Relaxed crystal structures

Ag2SiS3 (Cmc21), relaxed in r2SCAN:
{"group": "Cmc2_1", "cell": {"a": 11.548, "b": 7.052, "c": 6.28}, "sites": [["Si", "4a", 0, 0.3463, 0], ["Ag", "8b", 0.1484, 0.8644, 0.0278], ["S", "8b", 0.1536, 0.7924, 0.4232], ["S", "4a", 0, 0.3706, 0.3568]]}

Ag2TaNbO6 (R3), relaxed in r2SCAN:
{"group": "R3", "cell": {"a": 5.528, "c": 13.812}, "sites": [["Ag", "3a", 0, 0, 0.265], ["Ag", "3a", 0, 0, 0.7655], ["Nb", "3a", 0, 0, 0.0194], ["Ta", "3a", 0, 0, 0.5191], ["O", "9b", 0.5616, 0.0011, 0.2585], ["O", "9b", 0.9984, 0.4392, 0.7586]]}

AgNbO3 (R-3), relaxed in r2SCAN:
{"group": "R-3", "cell": {"a": 5.359, "c": 16.281}, "sites": [["Ag", "6c", 0, 0, 0.3595], ["Nb", "6c", 0, 0, 0.1504], ["O", "18f", 0.3228, 0.0523, 0.2351]]}

NaAgTa2O6 (R3), relaxed in r2SCAN:
{"group": "R3", "cell": {"a": 5.51, "c": 13.69}, "sites": [["Ag", "3a", 0, 0, 0.258], ["Na", "3a", 0, 0, 0.7653], ["Ta", "3a", 0, 0, 0.0103], ["Ta", "3a", 0, 0, 0.5092], ["O", "9b", 0.56, 0.002, 0.2541], ["O", "9b", 0.9989, 0.4374, 0.7546]]}

KAg2PS4 (I-42m), relaxed in revTPSS:
{"group": "I-42m", "cell": {"a": 6.649, "c": 8.168}, "sites": [["K", "2a", 0, 0, 0], ["Ag", "4d", 0, 0.5, 0.25], ["P", "2b", 0, 0, 0.5], ["S", "8i", 0.1818, 0.1818, 0.3588]]}

NaAgSiS3 (Cc), relaxed in revTPSS:
{"group": "Cc", "cell": {"a": 12.348, "b": 7.38, "c": 6.025, "beta": 91.08}, "sites": [["Si", "4a", 0, 0.3442, 0], ["Ag", "4a", 0.1646, 0.8584, 0.0095], ["Na", "4a", 0.8408, 0.841, -0.0417], ["S", "4a", 0.1369, 0.8095, 0.4266], ["S", "4a", 0.8511, 0.7795, 0.4301], ["S", "4a", 0.0179, 0.3825, 0.3649]]}

NaAgGeS3 (Cc), relaxed in r2SCAN:
{"group": "Cc", "cell": {"a": 12.464, "b": 7.338, "c": 6.25, "beta": 90.7}, "sites": [["Ge", "4a", 0, 0.3405, 0], ["Ag", "4a", 0.1641, 0.8508, 0.0157], ["Na", "4a", 0.8383, 0.8401, 0.9793], ["S", "4a", 0.1415, 0.8169, 0.419], ["S", "4a", 0.8466, 0.7859, 0.4265], ["S", "4a", 0.0157, 0.3708, 0.3686]]}

NaAgSnS3 (Cc), relaxed in r2SCAN:
{"group": "Cc", "cell": {"a": 12.826, "b": 7.419, "c": 6.602, "beta": 90.31}, "sites": [["Sn", "4a", 0, 0.3329, 0], ["Ag", "4a", 0.1664, 0.8469, 0.0193], ["Na", "4a", 0.8333, 0.8382, 0.9969], ["S", "4a", 0.1499, 0.8289, 0.4027], ["S", "4a", 0.8383, 0.7979, 0.4156], ["S", "4a", 0.013, 0.3532, 0.3769]]}

KAgSnS3 (Pc), relaxed in r2SCAN:
{"group": "Pc", "cell": {"a": 6.46, "b": 7.836, "c": 14.507, "beta": 115.41}, "sites": [["K", "2a", 0, 0.0991, 0], ["K", "2a", 0.4083, 0.4055, 0.8892], ["Ag", "2a", 0.2195, 0.3594, 0.5832], ["Ag", "2a", 0.666, 0.19, 0.6124], ["Sn", "2a", 0.3532, 0.0494, 0.296], ["Sn", "2a", 0.8271, 0.3492, 0.2637], ["S", "2a", 0.1141, 0.1727, 0.6911], ["S", "2a", 0.1605, 0.3161, 0.2226], ["S", "2a", 0.463, 0.0173, 0.9696], ["S", "2a", 0.589, 0.5026, 0.6131], ["S", "2a", 0.6989, 0.0521, 0.2632], ["S", "2a", 0.9264, 0.5075, 0.9196]]}

KAgGeS3 (Pc), relaxed in revTPSS:
{"group": "Pc", "cell": {"a": 6.095, "b": 8.217, "c": 12.945, "beta": 111.29}, "sites": [["K", "2a", 0, 0.1233, 0], ["K", "2a", 0.4439, 0.431, 0.9136], ["Ag", "2a", 0.2782, 0.2454, 0.5886], ["Ag", "2a", 0.7954, 0.2695, 0.5964], ["Ge", "2a", 0.3698, 0.0775, 0.323], ["Ge", "2a", 0.8466, 0.3359, 0.2953], ["S", "2a", 0.1834, 0.1515, 0.7539], ["S", "2a", 0.1625, 0.3015, 0.241], ["S", "2a", 0.49, -0.0494, 1.0055], ["S", "2a", 0.6115, 0.4971, 0.6734], ["S", "2a", 0.6947, 0.0801, 0.2763], ["S", "2a", 0.9697, 0.56, 0.9652]]}

Na2AgPS4 (Pmn21), relaxed in revTPSS:
{"group": "Pmn2_1", "cell": {"a": 7.688, "b": 6.768, "c": 6.918}, "sites": [["Na", "4b", 0.2458, 0.1987, 0.99], ["Ag", "2a", 0, 0.2538, 0.4163], ["P", "2a", 0, 0.782, -0.0838], ["S", "4b", 0.2103, 0.6043, 0.8514], ["S", "2a", 0, 0.0254, 0.7346], ["S", "2a", 0, 0.8919, 0.192]]}

Na2AgPS4 (P21), relaxed in r2SCAN:
{"group": "P2_1", "cell": {"a": 6.718, "b": 6.866, "c": 7.594, "beta": 95.45}, "sites": [["Na", "2a", 0.1771, 0.995, 0.9952], ["Na", "2a", 0.2057, 0.9756, 0.5276], ["Ag", "2a", 0.3658, 0.5538, 0.7935], ["P", "2a", 0.7649, 0.9118, 0.7125], ["S", "2a", 0.5755, 0.8492, 0.9093], ["S", "2a", 0.6028, 0.8538, 0.4754], ["S", "2a", -0.0055, 0.7102, 0.7427], ["S", "2a", 0.8852, 0.18, 0.7439]]}

Na2AgPS4 (I-4), relaxed in r2SCAN:
{"group": "I-4", "cell": {"a": 6.995, "c": 7.252}, "sites": [["Na", "2a", 0, 0, 0], ["Na", "2c", 0, 0.5, 0.25], ["Ag", "2b", 0, 0, 0.5], ["P", "2d", 0, 0.5, 0.75], ["S", "8g", 0.1609, 0.3184, 0.59]]}

Na2AgPS4 (I-42m), relaxed in r2SCAN:
{"group": "I-42m", "cell": {"a": 7.06, "c": 6.65}, "sites": [["Na", "4c", 0, 0.5, 0], ["Ag", "2a", 0, 0, 0], ["P", "2b", 0, 0, 0.5], ["S", "8i", 0.1663, 0.1663, 0.3163]]}

Na2AgPS4 (P21), relaxed in r2SCAN:
{"group": "P2_1", "cell": {"a": 6.067, "b": 6.013, "c": 10.026, "beta": 90.63}, "sites": [["Na", "2a", 0.233, 0, 0.3119], ["Na", "2a", 0.2534, 0.4735, 0.0053], ["Ag", "2a", 0.2871, 0.5189, 0.5093], ["P", "2a", 0.3063, 0.0455, 0.7504], ["S", "2a", 0.1358, 0.9013, 0.5963], ["S", "2a", 0.2242, 0.953, 0.9394], ["S", "2a", 0.2589, 0.3854, 0.7381], ["S", "2a", 0.3614, 0.482, 0.2727]]}
